Relaxed structures from a DFT study of Sb substituting for Si at the coincidence interface of tetragonal WSi2(110) with Ta-terminated WC-type TaN(0001)

They can include metastable forms and reference structures, such as a clean host or a free molecule. Learned potentials proposed many of the starting structures, and made any amorphous part.

A slab (N27SbSi47Ta36W24), relaxed in r2SCAN with the first 30 atoms held:
135
Lattice="9.0291 0 0 4.4596 7.8509 0 0 0 35.37" pbc="T T F"
N 3.087 0.066 13.647
N 4.555 2.67 13.633
N 7.56 2.696 13.634
N 5.983 5.327 13.565
N 9.033 5.284 13.633
N 0.057 0.073 13.676
N 6.062 0.069 13.683
N 1.55 2.692 13.656
N 3.017 5.288 13.671
Ta 4.52 4.399 15.024
Ta 7.423 4.5 14.988
Ta 6.052 7.072 15.049
Ta 6.108 1.781 15.085
Ta 9.1 1.89 15.107
Ta 10.508 4.349 15.133
Ta 9.045 6.99 15.101
Ta 3.102 1.817 15.178
Ta 12.052 7.009 15.187
Si 5.632 5.585 17.247
Si 7.836 1.638 17.416
Si 10.167 2.918 17.395
Si 5.564 3.06 17.352
Si 10.132 5.704 17.4
Si 7.736 6.951 17.38
W 1.064 0.369 17.514
W 5.571 0.404 17.495
W 7.966 4.25 17.503
W 3.317 4.338 17.486
Si 3.318 1.665 17.698
Si 12.384 6.914 17.69
Sb 6.115 0.091 4.319
Ta 3.031 1.825 6.501
Ta 9.079 1.82 6.497
Ta 6.054 1.883 6.491
Ta 4.549 4.441 6.521
Ta 7.528 4.445 6.518
Ta 10.555 4.413 6.501
Ta 6.024 7.029 6.521
Ta 8.981 7.02 6.488
Ta 12.098 7.012 6.495
N 6.07 0.069 7.927
N 0.056 0.073 7.98
N 3.051 0.074 7.977
N 1.536 2.686 7.963
N 4.536 2.692 7.978
N 7.563 2.69 7.976
N 3.022 5.293 7.981
N 6.032 5.305 7.98
N 9.043 5.295 7.975
Ta 3.047 1.812 9.361
Ta 6.055 1.81 9.351
Ta 9.064 1.812 9.36
Ta 4.53 4.43 9.363
Ta 7.543 4.43 9.36
Ta 10.552 4.431 9.361
Ta 9.031 7.049 9.351
Ta 12.036 7.048 9.359
Ta 6.019 7.05 9.365
N 0.04 0.07 10.807
N 3.063 0.075 10.802
N 6.072 0.066 10.8
N 1.539 2.682 10.81
N 4.541 2.677 10.799
N 7.557 2.679 10.795
N 6.028 5.305 10.789
N 9.047 5.304 10.796
N 12.043 5.31 10.805
Ta 3.053 1.81 12.244
Ta 6.062 1.811 12.224
Ta 9.066 1.811 12.24
Ta 4.524 4.433 12.207
Ta 7.535 4.431 12.2
Ta 10.55 4.431 12.241
Ta 9.033 7.042 12.229
Ta 6.013 7.054 12.214
Ta 12.038 7.049 12.253
Si 6.732 1.043 19.738
W 4.485 2.362 19.748
Si 2.207 3.661 19.738
Si 6.737 3.659 19.701
Si 4.467 4.964 19.726
Si 8.976 4.959 19.73
W 6.711 6.265 19.735
Si 8.946 7.578 19.74
Si 2.204 1.024 19.8
W 8.994 2.335 19.752
W 11.207 6.27 19.76
Si 4.455 7.583 19.8
W 1.103 0.382 22.028
W 5.614 0.386 22.009
Si 3.363 1.701 22.03
Si 7.869 1.7 22.015
Si 5.601 3.001 22.031
Si 10.103 2.999 22.02
W 3.335 4.311 22.009
W 7.849 4.308 22.008
Si 5.591 5.616 22.016
Si 10.097 5.62 22.039
Si 7.822 6.917 22.01
Si 12.332 6.922 22.034
Si 2.226 1.038 24.299
Si 6.737 1.036 24.291
W 8.985 2.344 24.283
W 4.472 2.355 24.275
Si 2.212 3.657 24.3
Si 6.725 3.654 24.3
Si 4.45 4.96 24.291
Si 8.967 4.961 24.294
W 6.701 6.27 24.263
W 11.223 6.264 24.277
Si 4.436 7.58 24.307
Si 8.961 7.586 24.303
W 1.107 0.379 26.52
W 5.592 0.37 26.483
W 3.33 4.308 26.532
W 7.844 4.316 26.519
Si 3.361 1.698 26.59
Si 7.851 1.684 26.619
Si 5.614 2.968 26.614
Si 10.097 2.992 26.594
Si 5.575 5.615 26.558
Si 10.103 5.624 26.59
Si 7.834 6.93 26.559
Si 12.321 6.956 26.615
W 8.976 2.339 28.727
W 4.484 2.364 28.736
W 6.722 6.283 28.665
W 11.238 6.272 28.736
Si 2.212 0.996 28.842
Si 2.231 3.668 28.831
Si 4.475 4.975 28.838
Si 8.926 4.972 28.842
Si 9.005 7.611 28.839
Si 6.744 3.723 28.872
Si 4.507 7.566 28.873

A slab (N27SbSi47Ta36W24), relaxed in r2SCAN with the first 30 atoms held:
135
Lattice="9.0291 0 0 4.4596 7.8509 0 0 0 35.37" pbc="T T F"
N 3.087 0.066 13.647
N 4.555 2.67 13.633
N 7.56 2.696 13.634
N 5.983 5.327 13.565
N 9.033 5.284 13.633
N 0.057 0.073 13.676
N 6.062 0.069 13.683
N 1.55 2.692 13.656
N 3.017 5.288 13.671
Ta 4.52 4.399 15.024
Ta 7.423 4.5 14.988
Ta 6.052 7.072 15.049
Ta 6.108 1.781 15.085
Ta 9.1 1.89 15.107
Ta 10.508 4.349 15.133
Ta 9.045 6.99 15.101
Ta 3.102 1.817 15.178
Ta 12.052 7.009 15.187
Si 5.632 5.585 17.247
Si 7.836 1.638 17.416
Si 10.167 2.918 17.395
Si 5.564 3.06 17.352
Si 10.132 5.704 17.4
Si 7.736 6.951 17.38
W 1.064 0.369 17.514
W 5.571 0.404 17.495
W 7.966 4.25 17.503
W 3.317 4.338 17.486
Si 3.318 1.665 17.698
Si 12.384 6.914 17.69
Ta 3.048 1.815 6.507
Ta 6.058 1.813 6.505
Ta 9.068 1.814 6.508
Ta 4.533 4.432 6.502
Ta 7.545 4.431 6.5
Ta 10.555 4.432 6.508
Ta 9.032 7.049 6.506
Ta 12.04 7.049 6.509
Ta 6.021 7.05 6.503
N 0.047 0.07 7.974
N 3.06 0.07 7.971
N 6.07 0.068 7.974
N 1.536 2.686 7.975
N 4.545 2.684 7.97
N 7.556 2.684 7.97
N 3.02 5.305 7.973
N 6.031 5.304 7.964
N 9.044 5.304 7.97
Ta 7.542 4.43 9.348
Ta 3.046 1.812 9.363
Ta 6.055 1.812 9.359
Ta 9.066 1.813 9.363
Ta 4.53 4.43 9.351
Ta 10.552 4.43 9.363
Ta 6.018 7.049 9.354
Ta 9.03 7.048 9.361
Ta 12.037 7.048 9.368
N 0.042 0.069 10.807
N 3.061 0.074 10.802
N 6.072 0.065 10.808
N 1.539 2.682 10.812
N 4.541 2.679 10.798
N 7.556 2.681 10.795
N 3.016 5.309 10.805
N 6.028 5.305 10.781
N 9.045 5.303 10.796
Ta 3.053 1.81 12.245
Ta 6.063 1.812 12.227
Ta 9.066 1.81 12.241
Ta 4.524 4.433 12.204
Ta 7.534 4.431 12.198
Ta 10.55 4.431 12.242
Ta 9.032 7.042 12.232
Ta 6.013 7.054 12.212
Ta 12.038 7.048 12.255
Si 6.731 1.042 19.738
W 4.483 2.36 19.747
Si 2.206 3.66 19.738
Si 6.736 3.658 19.701
Si 4.465 4.963 19.726
Si 8.974 4.958 19.729
W 6.709 6.263 19.732
Si 8.944 7.577 19.739
Si 2.202 1.023 19.8
W 8.992 2.334 19.751
W 11.205 6.269 19.759
Si 4.454 7.582 19.8
W 1.1 0.378 22.027
W 5.61 0.383 22.006
Si 3.36 1.7 22.029
Si 7.866 1.699 22.013
Si 5.597 2.999 22.031
Si 10.1 2.997 22.02
W 3.332 4.31 22.007
W 7.845 4.307 22.007
Si 5.588 5.614 22.014
Si 10.094 5.618 22.038
Si 7.818 6.914 22.009
Si 12.328 6.919 22.034
Si 2.22 1.037 24.299
Si 6.73 1.032 24.284
W 8.979 2.341 24.279
W 4.468 2.354 24.272
Si 2.209 3.656 24.302
Si 6.72 3.653 24.298
Si 4.447 4.958 24.292
Si 8.963 4.955 24.294
W 6.698 6.268 24.268
W 11.22 6.262 24.274
Si 4.432 7.577 24.306
Si 8.957 7.584 24.303
W 1.1 0.378 26.523
W 5.582 0.364 26.479
W 3.328 4.307 26.529
W 7.839 4.311 26.522
Si 3.354 1.701 26.59
Si 7.85 1.684 26.599
Si 5.599 2.966 26.615
Si 10.093 2.99 26.585
Si 5.578 5.617 26.572
Si 10.102 5.617 26.589
Si 7.818 6.921 26.551
Si 12.311 6.945 26.616
W 8.956 2.329 28.732
W 6.728 6.287 28.694
Si 2.192 1.021 28.842
W 4.466 2.368 28.75
Si 2.216 3.66 28.823
Si 8.938 4.944 28.842
Si 4.448 4.96 28.847
W 11.232 6.254 28.75
Si 9.006 7.613 28.785
Si 6.76 3.722 28.861
Si 4.513 7.582 28.862
Sb 6.635 0.977 30.208
